Relaxed surfaces of Y8C5 (C2/m)

Miller indices refer to the conventional cell with roughly a = 12.2 Å, b = 7.2 Å, c = 8.6 Å, beta = 133.8°. A slab's termination, or an adsorbate's site, needn't be the most stable one. Unless it was free, the lattice is the bulk crystal's, which may come from another functional.

A (10-1) slab (15 C and 24 Y atoms), relaxed in r2SCAN with the first 17 atoms held:
39
Lattice="7.1579 0 0 0 8.7847 0 0 0 29.5382" pbc="T T F"
Y 1.88 2.586 11.972
Y 5.277 2.586 11.972
Y 3.579 8.684 13.17
Y 0 8.765 13.244
C 0 2.523 13.523
C 3.579 2.173 13.821
Y 3.579 4.716 14.101
Y 0 4.797 14.175
Y 1.698 2.11 15.372
Y 5.459 2.11 15.372
C 0 0.202 15.833
C 1.742 4.595 15.833
C 5.416 4.595 15.833
Y 1.698 7.08 16.295
Y 5.459 7.08 16.295
Y 0 4.393 17.492
Y 3.579 4.474 17.566
Y 1.777 6.53 7.708
Y 5.381 6.53 7.708
C 0 6.69 9.122
C 3.579 6.783 9.095
Y 3.579 0.221 9.782
Y 0 0.143 9.858
Y 1.892 6.192 10.963
Y 5.266 6.192 10.963
C 1.833 0.132 11.416
C 5.324 0.132 11.416
C 3.579 4.635 11.728
C 3.579 6.635 17.91
C 3.579 7.991 18.078
Y 0 0.5 18.184
C 0 6.819 18.22
Y 3.579 1.202 19.153
Y 1.858 6.959 19.704
Y 5.3 6.959 19.704
C 1.865 0.346 20.639
C 5.293 0.346 20.639
Y 0 1.466 21.287
Y 3.579 0.036 22.127

A (10-1) slab (25 C and 40 Y atoms), relaxed in r2SCAN with the first 17 atoms held:
65
Lattice="7.1579 0 0 0 8.7847 0 0 0 38.1829" pbc="T T F"
Y 1.698 7.08 16.295
Y 5.459 7.08 16.295
Y 0 4.393 17.492
Y 3.579 4.474 17.566
C 3.579 7.017 17.846
C 0 6.666 18.144
Y 0 0.425 18.423
Y 3.579 0.506 18.497
Y 1.88 6.604 19.694
Y 5.277 6.604 19.694
C 1.837 0.304 20.156
C 5.321 0.304 20.156
C 3.579 4.696 20.156
Y 1.88 2.789 20.617
Y 5.277 2.789 20.617
Y 3.579 0.102 21.814
Y 0 0.183 21.888
Y 1.773 6.518 7.685
Y 5.384 6.518 7.685
C 0 6.701 9.099
C 3.579 6.783 9.063
Y 3.579 0.231 9.737
Y 0 0.163 9.83
Y 1.887 6.213 10.945
Y 5.271 6.213 10.945
C 1.834 0.13 11.368
C 5.324 0.13 11.368
C 3.579 4.694 11.773
Y 1.898 2.621 12.001
Y 5.26 2.621 12.001
Y 3.579 8.638 13.069
Y 0 8.749 13.232
C 0 2.486 13.481
C 3.579 2.123 13.761
Y 0 4.798 14.141
Y 3.579 4.795 14.153
Y 1.708 2.095 15.36
Y 5.45 2.095 15.36
C 0 0.202 15.818
C 1.727 4.585 15.832
C 5.431 4.585 15.832
C 0 2.716 22.174
C 3.579 2.385 22.483
Y 3.579 4.937 22.724
Y 0 5.011 22.854
Y 1.691 2.296 24.006
Y 5.467 2.296 24.006
C 0 0.359 24.443
C 1.713 4.778 24.496
C 5.445 4.778 24.496
Y 1.758 7.341 25.015
Y 5.4 7.341 25.015
Y 3.579 4.494 26.031
Y 0 4.673 26.237
C 3.579 6.643 26.63
C 3.579 8.001 26.815
Y 0 0.701 26.87
C 0 7.046 26.915
Y 3.579 1.292 27.729
Y 1.849 7.112 28.41
Y 5.309 7.112 28.41
C 1.852 0.542 29.263
C 5.306 0.542 29.263
Y 0 1.662 29.952
Y 3.579 0.282 30.757
